Relaxed structures: HfV6Sn6

Films of HfV6Sn6 with (10-11) faces were cut to different thicknesses. Each has the bulk's composition, and bare surfaces. Indices refer to the conventional cell of the ordered crystal (P6/mmm). The in-plane lattice was held at the bulk's, and all atoms relaxed.

HfV6Sn6 (P6/mmm), relaxed in PBEsol:
{"group": "P6/mmm", "cell": {"a": 5.377, "c": 9.102}, "sites": [["Hf", "1a", 0, 0, 0], ["Sn", "2c", "1/3", "2/3", 0], ["Sn", "2d", "1/3", "2/3", 0.5], ["Sn", "2e", 0, 0, 0.3265], ["V", "6i", 0, 0.5, 0.2467]]}

The (10-11) surface of HfV6Sn6 (P6/mmm), 4.1 Å film, relaxed in r2SCAN:
13
Lattice="5.4149 0 0 -2.7075 10.3044 0 0 0 15.764" pbc="T T F"
Sn 2.707 4.61 5.976
Sn 0 1.457 6.461
V 0 4.251 6.713
Sn 0 7.079 7.086
V -1.205 9.662 7.389
V 1.205 9.662 7.389
Hf 2.707 2.138 7.882
V 1.503 4.919 8.375
V 3.912 4.919 8.375
Sn 2.707 7.503 8.678
V 0 0.026 9.051
Sn 0 2.82 9.303
Sn 0 9.972 9.788

The (10-11) surface of HfV6Sn6 (P6/mmm), 4.1 Å film, relaxed in PBEsol:
13
Lattice="5.3775 0 0 -2.6888 10.2235 0 0 0 15.764" pbc="T T F"
Sn 2.689 4.565 5.992
Sn 0 1.459 6.461
V 0 4.222 6.762
Sn 0 7.014 7.094
V -1.173 9.592 7.373
V 1.173 9.592 7.373
Hf 2.689 2.122 7.882
V 1.516 4.875 8.391
V 3.861 4.875 8.391
Sn 2.689 7.453 8.67
V 0 0.021 9.002
Sn 0 2.784 9.303
Sn 0 9.902 9.772

The (10-11) surface of HfV6Sn6 (P6/mmm), 8.3 Å film, relaxed in r2SCAN:
26
Lattice="5.4149 0 0 -2.7075 10.3044 0 0 0 19.91" pbc="T T F"
Sn 0 1.5 6.368
Sn 2.707 4.592 6.409
Sn 0 6.982 6.845
V 0 4.243 6.893
V -1.176 9.632 7.063
V 1.176 9.632 7.063
Hf 2.707 1.884 7.976
Sn 2.707 7.597 8.417
V -1.307 5.174 8.775
V 1.307 5.174 8.775
V 0 0.071 8.879
Sn 0 2.793 9.269
Sn 0 9.728 9.518
Sn 0 6.992 10.392
Sn 2.707 3.622 10.641
V 2.707 6.345 11.031
V 1.4 1.241 11.135
V 4.015 1.241 11.135
Sn 2.707 9.123 11.493
Hf 0 4.531 11.934
V -1.176 7.088 12.847
V 1.176 7.088 12.847
V 2.707 2.173 13.017
Sn 0 9.738 13.065
Sn 0 1.824 13.501
Sn 2.707 4.916 13.543

The (10-11) surface of HfV6Sn6 (P6/mmm), 8.3 Å film, relaxed in PBEsol:
26
Lattice="5.3775 0 0 -2.6888 10.2235 0 0 0 19.91" pbc="T T F"
Sn 0 1.503 6.382
Sn 2.689 4.566 6.434
V 0 4.214 6.926
Sn 0 6.943 6.872
V -1.184 9.561 7.088
V 1.184 9.561 7.088
Hf 2.689 1.885 7.986
Sn 2.689 7.534 8.428
V -1.305 5.13 8.781
V 1.305 5.13 8.781
V 0 0.07 8.873
Sn 0 2.767 9.277
Sn 0 9.655 9.523
Sn 0 6.934 10.387
Sn 2.689 3.598 10.633
V 2.689 6.295 11.037
V 1.384 1.235 11.129
V 3.994 1.235 11.129
Sn 2.689 9.055 11.482
Hf 0 4.48 11.924
V -1.184 7.027 12.822
V 1.184 7.027 12.822
V 2.689 2.151 12.984
Sn 0 9.645 13.038
Sn 0 1.8 13.476
Sn 2.689 4.862 13.528

The (10-11) surface of HfV6Sn6 (P6/mmm), 12.4 Å film, relaxed in r2SCAN:
39
Lattice="5.4149 0 0 -2.7075 10.3044 0 0 0 24.0561" pbc="T T F"
Sn 0 1.517 6.317
Sn 2.707 4.605 6.449
V 0 4.263 6.897
Sn 0 6.983 6.869
V -1.179 9.627 6.993
V 1.179 9.627 6.993
Hf 2.707 1.863 7.955
Sn 2.707 7.606 8.41
V 0 0.084 8.811
V -1.31 5.208 8.822
V 1.31 5.208 8.822
Sn 0 2.809 9.221
Sn 0 9.677 9.435
Sn 2.707 3.588 10.614
Sn 0 6.915 10.604
V 1.365 1.229 11.034
V 4.05 1.229 11.034
V 2.707 6.296 10.993
Sn 2.707 9.081 11.288
Hf 0 4.277 12.028
Sn 0 9.777 12.768
V -1.365 7.325 13.022
V 1.365 7.325 13.022
V 2.707 2.258 13.063
Sn 2.707 4.966 13.443
Sn 0 1.639 13.452
Sn 2.707 9.181 14.621
Sn 0 5.745 14.835
V 1.31 3.346 15.234
V 4.105 3.346 15.234
V 0 8.47 15.245
Sn 2.707 0.948 15.646
Hf 2.707 6.691 16.102
V -1.529 9.232 17.063
V 1.529 9.232 17.063
Sn 0 1.571 17.187
V 0 4.291 17.159
Sn 2.707 3.949 17.607
Sn 0 7.037 17.739

The (10-11) surface of HfV6Sn6 (P6/mmm), 12.4 Å film, relaxed in PBEsol:
39
Lattice="5.3775 0 0 -2.6888 10.2235 0 0 0 24.0561" pbc="T T F"
Sn 0 1.52 6.344
Sn 2.689 4.57 6.49
V 0 4.227 6.944
Sn 0 6.939 6.91
V -1.173 9.557 7.029
V 1.173 9.557 7.029
Hf 2.689 1.856 7.994
Sn 2.689 7.544 8.434
V 0 0.081 8.815
V -1.305 5.165 8.843
V 1.305 5.165 8.843
Sn 0 2.78 9.247
Sn 0 9.59 9.457
Sn 2.689 3.564 10.623
Sn 0 6.86 10.614
V 1.361 1.218 11.043
V 4.016 1.218 11.043
V 2.689 6.251 11.006
Sn 2.689 9.016 11.288
Hf 0 4.243 12.028
Sn 0 9.694 12.768
V -1.361 7.268 13.013
V 1.361 7.268 13.013
V 2.689 2.236 13.05
Sn 0 1.627 13.442
Sn 2.689 4.923 13.433
Sn 2.689 9.12 14.599
Sn 0 5.706 14.809
V 1.305 3.322 15.213
V 4.073 3.322 15.213
V 0 8.406 15.241
Sn 2.689 0.943 15.622
Hf 2.689 6.631 16.062
V -1.515 9.153 17.027
V 1.515 9.153 17.027
Sn 0 1.548 17.146
V 0 4.259 17.112
Sn 2.689 3.917 17.567
Sn 0 6.967 17.712
